Relaxed structures: CsCN

In CsCN, every C atom was replaced by Si or Ge. Each began in the structure of CsCN, and the atoms and the lattice relaxed within its symmetry.

CsCN (Pmmn), relaxed in HSE06 (our DFT code):
{"group": "Pmmn", "origin": 2, "cell": {"a": 4.831, "b": 6.921, "c": 5.731}, "sites": [["C", "2b", 0.25, 0.75, 0.3447], ["Cs", "2a", 0.25, 0.25, 0.2321], ["N", "2b", 0.25, 0.75, 0.1411]]}

CsCN (Pmmn), relaxed in WC (Quantum ESPRESSO):
{"group": "Pmmn", "origin": 2, "cell": {"a": 4.736, "b": 6.81, "c": 5.67}, "sites": [["C", "2b", 0.25, 0.75, 0.3442], ["Cs", "2a", 0.25, 0.25, 0.2367], ["N", "2b", 0.25, 0.75, 0.1363]]}

CsCN (Pmmn), relaxed in r2SCAN+SOC (our DFT code):
{"group": "Pmmn", "origin": 2, "cell": {"a": 4.813, "b": 6.839, "c": 5.732}, "sites": [["C", "2b", 0.25, 0.75, 0.3481], ["Cs", "2a", 0.25, 0.25, 0.2284], ["N", "2b", 0.25, 0.75, 0.144]]}

CsCN (Pmmn), relaxed in r2SCAN-L (VASP):
{"group": "Pmmn", "origin": 2, "cell": {"a": 4.748, "b": 6.769, "c": 5.7}, "sites": [["C", "2b", 0.25, 0.75, 0.3513], ["Cs", "2a", 0.25, 0.25, 0.2289], ["N", "2b", 0.25, 0.75, 0.1446]]}

CsCN (Pmmn), relaxed in LDA (CP2K):
{"group": "Pmmn", "origin": 2, "cell": {"a": 4.638, "b": 6.595, "c": 5.537}, "sites": [["C", "2b", 0.25, 0.75, 0.3576], ["Cs", "2a", 0.25, 0.25, 0.2243], ["N", "2b", 0.25, 0.75, 0.1453]]}

CsSiN (P4/nmm), unstable to distortion according to a learned potential, relaxed in PBEsol (our DFT code):
{"group": "P4/nmm", "origin": 2, "cell": {"a": 5.517, "c": 6.03}, "sites": [["Cs", "2a", 0.25, 0.75, 0], ["N", "2c", 0.25, 0.25, 0.7708], ["Si", "2c", 0.25, 0.25, 0.5062]]}

CsSiN (P4/nmm), unstable to distortion according to a learned potential, relaxed in r2SCAN (our DFT code):
{"group": "P4/nmm", "origin": 2, "cell": {"a": 5.724, "c": 6.096}, "sites": [["Cs", "2a", 0.25, 0.75, 0], ["N", "2c", 0.25, 0.25, 0.7764], ["Si", "2c", 0.25, 0.25, 0.5164]]}

CsSiN (P4/nmm), unstable to distortion according to a learned potential, relaxed in r2SCAN+SOC (our DFT code):
{"group": "P4/nmm", "origin": 2, "cell": {"a": 5.723, "c": 6.095}, "sites": [["Cs", "2a", 0.25, 0.75, 0], ["N", "2c", 0.25, 0.25, 0.7764], ["Si", "2c", 0.25, 0.25, 0.5164]]}

CsSiN (P4/nmm), unstable to distortion according to a learned potential, relaxed in r2SCAN-L (VASP):
{"group": "P4/nmm", "origin": 2, "cell": {"a": 5.701, "c": 6.003}, "sites": [["Cs", "2a", 0.25, 0.75, 0], ["N", "2c", 0.25, 0.25, 0.7758], ["Si", "2c", 0.25, 0.25, 0.5111]]}

CsSiN (P4/nmm), unstable to distortion according to a learned potential, relaxed in LDA (CP2K):
{"group": "P4/nmm", "origin": 2, "cell": {"a": 5.383, "c": 5.906}, "sites": [["Cs", "2a", 0.25, 0.75, 0], ["N", "2c", 0.25, 0.25, 0.7639], ["Si", "2c", 0.25, 0.25, 0.4955]]}

CsGeN (P4/nmm), relaxed in PBEsol (our DFT code):
{"group": "P4/nmm", "origin": 2, "cell": {"a": 5.525, "c": 6.117}, "sites": [["Cs", "2a", 0.25, 0.75, 0], ["Ge", "2c", 0.25, 0.25, 0.4979], ["N", "2c", 0.25, 0.25, 0.7737]]}

CsGeN (P4/nmm), relaxed in r2SCAN (our DFT code):
{"group": "P4/nmm", "origin": 2, "cell": {"a": 5.72, "c": 6.169}, "sites": [["Cs", "2a", 0.25, 0.75, 0], ["Ge", "2c", 0.25, 0.25, 0.5063], ["N", "2c", 0.25, 0.25, 0.778]]}

CsGeN (P4/nmm), relaxed in WC (Quantum ESPRESSO):
{"group": "P4/nmm", "origin": 2, "cell": {"a": 5.513, "c": 6.105}, "sites": [["Cs", "2a", 0.25, 0.75, 0], ["Ge", "2c", 0.25, 0.25, 0.4967], ["N", "2c", 0.25, 0.25, 0.7726]]}

CsGeN (P4/nmm), relaxed in r2SCAN+SOC (our DFT code):
{"group": "P4/nmm", "origin": 2, "cell": {"a": 5.718, "c": 6.169}, "sites": [["Cs", "2a", 0.25, 0.75, 0], ["Ge", "2c", 0.25, 0.25, 0.5063], ["N", "2c", 0.25, 0.25, 0.778]]}

CsGeN (P4/nmm), relaxed in r2SCAN-L (VASP):
{"group": "P4/nmm", "origin": 2, "cell": {"a": 5.663, "c": 6.067}, "sites": [["Cs", "2a", 0.25, 0.75, 0], ["Ge", "2c", 0.25, 0.25, 0.4965], ["N", "2c", 0.25, 0.25, 0.7739]]}

CsGeN (P4/nmm), relaxed in LDA (CP2K):
{"group": "P4/nmm", "origin": 2, "cell": {"a": 5.424, "c": 5.929}, "sites": [["Cs", "2a", 0.25, 0.75, 0], ["Ge", "2c", 0.25, 0.25, 0.4868], ["N", "2c", 0.25, 0.25, 0.7663]]}
